Relaxed structures from a DFT study of these cases:
- bulk polar (Pca21) HfO2; stress-free
- bulk hcp Hf; stress-free
- a shorted capacitor of polar (Pca21) HfO2 (001) between Hf(0001) electrodes; 8 cation planes thick, hcp Hf strained to fit the film, abrupt single-domain model

They can include metastable forms, forms that only their symmetry keeps from distorting, and reference structures, such as a clean host or a free molecule. Many lattices were held, and may come from another functional. Learned potentials proposed many of the starting structures, and made any amorphous part.

A periodic stack of film and electrode (88 Hf and 96 O atoms), relaxed in r2SCAN+rVV10 with its third lattice vector free:
184
Lattice="5.2214 0 0 0 15.0354 0 2.4571 4.9938 30.8627" pbc="T T T"
Hf 5.15 9.976 0.044
Hf 2.532 12.598 0.047
O 3.386 0.889 0.686
O 0.788 1.579 0.664
O 3.399 5.949 0.663
O 0.776 6.64 0.679
O 3.403 10.986 0.772
O 0.793 11.585 0.783
O 4.02 3.538 1.05
O 1.409 3.99 1.048
O 4.052 8.598 1.122
O 1.438 13.971 1.14
O 1.455 8.976 1.22
O 4.061 13.589 1.232
Hf 5.411 2.593 2.412
Hf 2.801 4.935 2.411
Hf 0.207 7.613 2.477
Hf 2.815 9.953 2.513
Hf 0.207 12.621 2.523
Hf 2.82 14.952 2.488
O 1.94 1.626 3.128
O 4.552 5.902 3.122
O 1.949 6.623 3.144
O 4.559 0.91 3.159
O 4.579 10.916 3.195
O 1.969 11.655 3.204
O 3.85 3.56 3.646
O 1.24 3.968 3.643
O 3.87 8.558 3.696
O 1.256 8.979 3.727
O 3.87 13.59 3.744
O 1.262 14.013 3.717
Hf 2.463 2.602 4.954
Hf 5.073 4.924 4.951
Hf 2.467 7.603 4.987
Hf 5.086 9.943 5.01
Hf 2.47 12.633 5.024
Hf 5.073 14.963 5.005
O 0.714 1.638 5.645
O 3.323 5.887 5.634
O 0.7 6.637 5.626
O 3.317 10.91 5.66
O 0.707 11.665 5.673
O 3.313 15.93 5.651
O 4.019 3.547 6.204
O 1.407 3.978 6.199
O 4.014 8.561 6.22
O 1.409 8.98 6.229
O 4.015 13.589 6.257
O 1.4 14.014 6.253
Hf 5.426 2.603 7.494
Hf 2.817 4.912 7.485
Hf 5.417 7.6 7.489
Hf 2.806 9.946 7.501
Hf 5.427 12.642 7.525
Hf 2.815 14.963 7.523
O 4.57 5.882 8.149
O 1.971 6.641 8.121
O 4.581 10.908 8.14
O 1.962 1.644 8.161
O 1.966 11.671 8.168
O 4.58 15.92 8.161
O 1.268 3.979 8.743
O 3.875 8.565 8.722
O 1.261 8.98 8.724
O 3.875 3.542 8.751
O 3.881 13.584 8.774
O 1.27 14.016 8.781
Hf 2.454 2.598 10.034
Hf 5.067 4.901 10.016
Hf 2.478 7.594 9.978
Hf 5.09 9.954 9.985
Hf 2.459 12.654 10.037
Hf 5.065 14.962 10.049
O 5.917 6.645 10.608
O 3.308 10.906 10.619
O 3.314 5.878 10.664
O 5.923 11.675 10.674
O 3.29 15.901 10.663
O 5.904 16.695 10.663
O 4.02 8.57 11.212
O 1.411 8.979 11.212
O 4.001 3.537 11.295
O 1.384 3.985 11.283
O 3.995 13.574 11.3
O 1.389 14.019 11.312
Hf 5.419 7.592 12.449
Hf 2.82 4.891 12.544
Hf 2.808 9.957 12.452
Hf 5.428 2.587 12.574
Hf 5.431 12.662 12.555
Hf 2.818 14.971 12.583
O 1.978 6.657 13.088
O 4.588 10.895 13.098
O 4.625 15.852 13.118
O 2.011 16.741 13.117
O 4.592 5.88 13.158
O 1.985 11.672 13.163
O 3.879 8.579 13.702
O 1.268 8.971 13.702
O 3.889 3.529 13.846
O 1.29 4.005 13.824
O 3.903 13.55 13.833
O 1.28 14.024 13.856
Hf 2.477 7.607 14.92
Hf 5.088 9.938 14.922
Hf 2.413 2.606 15.094
Hf 5.051 4.935 15.052
Hf 2.444 12.617 15.054
Hf 5.024 14.949 15.102
O 3.182 15.807 15.448
O 5.796 16.781 15.45
O 3.268 5.87 15.562
O 5.887 11.674 15.566
O 5.985 6.642 15.652
O 3.385 10.915 15.668
O 4.036 8.528 16.216
O 1.429 9.018 16.22
O 3.902 3.591 16.419
O 6.484 4.057 16.384
O 3.874 13.495 16.387
O 6.513 13.954 16.423
Hf 2.758 4.99 17.509
Hf 5.514 7.729 17.461
Hf 2.908 9.822 17.464
Hf 5.366 12.548 17.501
Hf 2.759 14.983 17.486
Hf 5.371 17.603 17.484
O 4.703 15.683 17.665
O 2.091 16.901 17.672
O 4.294 6.197 17.955
O 1.672 11.339 17.975
O 1.568 6.34 18.733
O 4.17 11.213 18.737
Hf 4.844 15.503 19.788
Hf 2.225 17.082 19.799
Hf 4.81 6.308 20.003
Hf 2.236 8.002 20.013
Hf 4.833 9.537 20.015
Hf 2.184 11.207 20.021
Hf 2.098 4.87 20.42
Hf 4.704 12.659 20.41
Hf 4.761 3.431 20.45
Hf 2.172 14.108 20.456
Hf 3.066 6.544 22.639
Hf 5.654 7.974 22.613
Hf 3.03 9.549 22.628
Hf 5.672 10.997 22.644
Hf 3.186 15.635 22.672
Hf 5.791 16.952 22.68
Hf 5.663 5.021 22.893
Hf 3.064 12.506 22.902
Hf 5.631 14.02 22.87
Hf 3.027 18.558 22.9
Hf 2.169 7.997 25.291
Hf 4.775 9.495 25.288
Hf 4.826 15.524 25.349
Hf 2.207 17.01 25.359
Hf 4.724 6.487 25.459
Hf 2.136 10.994 25.451
Hf 4.734 12.435 25.542
Hf 2.215 13.969 25.509
Hf 4.834 18.555 25.508
Hf 2.111 5.068 25.551
Hf 5.697 8.014 27.844
Hf 3.088 9.484 27.849
Hf 3.129 15.529 27.824
Hf 5.738 17.01 27.831
Hf 5.635 14.013 27.907
Hf 3.023 18.528 27.916
Hf 3.025 6.563 28.034
Hf 5.64 10.933 28.014
Hf 5.582 5.06 28.113
Hf 2.973 12.436 28.1
O 6.648 15.5 29.172
O 4.035 17.031 29.179
O 3.832 4.85 29.385
O 6.435 12.642 29.365
O 3.807 14.051 29.47
O 6.42 18.486 29.481
Hf 4.95 7.515 30.814
Hf 7.561 10 30.813
Hf 4.908 12.585 30.811
Hf 7.518 19.962 30.819
